Relaxed crystal structures

KMg3In2 (P6/mmm), relaxed in r2SCAN:
{"group": "P6/mmm", "cell": {"a": 6.422, "c": 4.791}, "sites": [["K", "1a", 0, 0, 0], ["In", "2c", "1/3", "2/3", 0], ["Mg", "3g", 0.5, 0, 0.5]]}

LiMg3In2 (P4/mmm), relaxed in r2SCAN:
{"group": "P4/mmm", "cell": {"a": 3.153, "c": 13.169}, "sites": [["Li", "1a", 0, 0, 0], ["In", "2h", 0.5, 0.5, 0.1559], ["Mg", "2g", 0, 0, 0.3247], ["Mg", "1d", 0.5, 0.5, 0.5]]}

Ca3Cd2In (P4/mmm), relaxed in r2SCAN:
{"group": "P4/mmm", "cell": {"a": 3.831, "c": 11.443}, "sites": [["In", "1a", 0, 0, 0], ["Ca", "2h", 0.5, 0.5, 0.1685], ["Cd", "2g", 0, 0, 0.3327], ["Ca", "1d", 0.5, 0.5, 0.5]]}

Mg5In (P-3m1), relaxed in r2SCAN:
{"group": "P-3m1", "cell": {"a": 3.228, "c": 15.302}, "sites": [["In", "1a", 0, 0, 0], ["Mg", "2d", "1/3", "2/3", 0.1636], ["Mg", "2d", "1/3", "2/3", 0.6683], ["Mg", "1b", 0, 0, 0.5]]}

LiMg3In2 (P-62m), relaxed in r2SCAN:
{"group": "P-62m", "cell": {"a": 5.601, "c": 4.88}, "sites": [["Li", "1a", 0, 0, 0], ["In", "2c", "1/3", "2/3", 0], ["Mg", "3g", 0.3333, 0, 0.5]]}

Mg3CuIn2 (P4/mmm), relaxed in r2SCAN:
{"group": "P4/mmm", "cell": {"a": 3.186, "c": 11.911}, "sites": [["Cu", "1a", 0, 0, 0], ["Mg", "2h", 0.5, 0.5, 0.1282], ["In", "2g", 0, 0, 0.3159], ["Mg", "1d", 0.5, 0.5, 0.5]]}

NaMg3In2 (P4/mmm), relaxed in r2SCAN:
{"group": "P4/mmm", "cell": {"a": 3.205, "c": 13.911}, "sites": [["Na", "1a", 0, 0, 0], ["In", "2h", 0.5, 0.5, 0.1804], ["Mg", "2g", 0, 0, 0.3365], ["Mg", "1d", 0.5, 0.5, 0.5]]}

BaCu2In3 (P6/mmm), relaxed in PBEsol:
{"group": "P6/mmm", "cell": {"a": 6.053, "c": 4.241}, "sites": [["Ba", "1a", 0, 0, 0], ["Cu", "2c", "1/3", "2/3", 0], ["In", "3g", 0.5, 0, 0.5]]}

LiMg3InAl (P4mm), relaxed in r2SCAN:
{"group": "P4mm", "cell": {"a": 3.068, "c": 13.127}, "sites": [["Li", "1a", 0, 0, 0], ["In", "1b", 0.5, 0.5, 0.161], ["Mg", "1a", 0, 0, 0.3338], ["Mg", "1b", 0.5, 0.5, 0.5148], ["Mg", "1a", 0, 0, 0.6976], ["Al", "1b", 0.5, 0.5, 0.8523]]}

NaMg2CdIn2 (P4/mmm), relaxed in r2SCAN:
{"group": "P4/mmm", "cell": {"a": 3.195, "c": 13.63}, "sites": [["Na", "1a", 0, 0, 0], ["In", "2h", 0.5, 0.5, 0.185], ["Mg", "2g", 0, 0, 0.3468], ["Cd", "1d", 0.5, 0.5, 0.5]]}
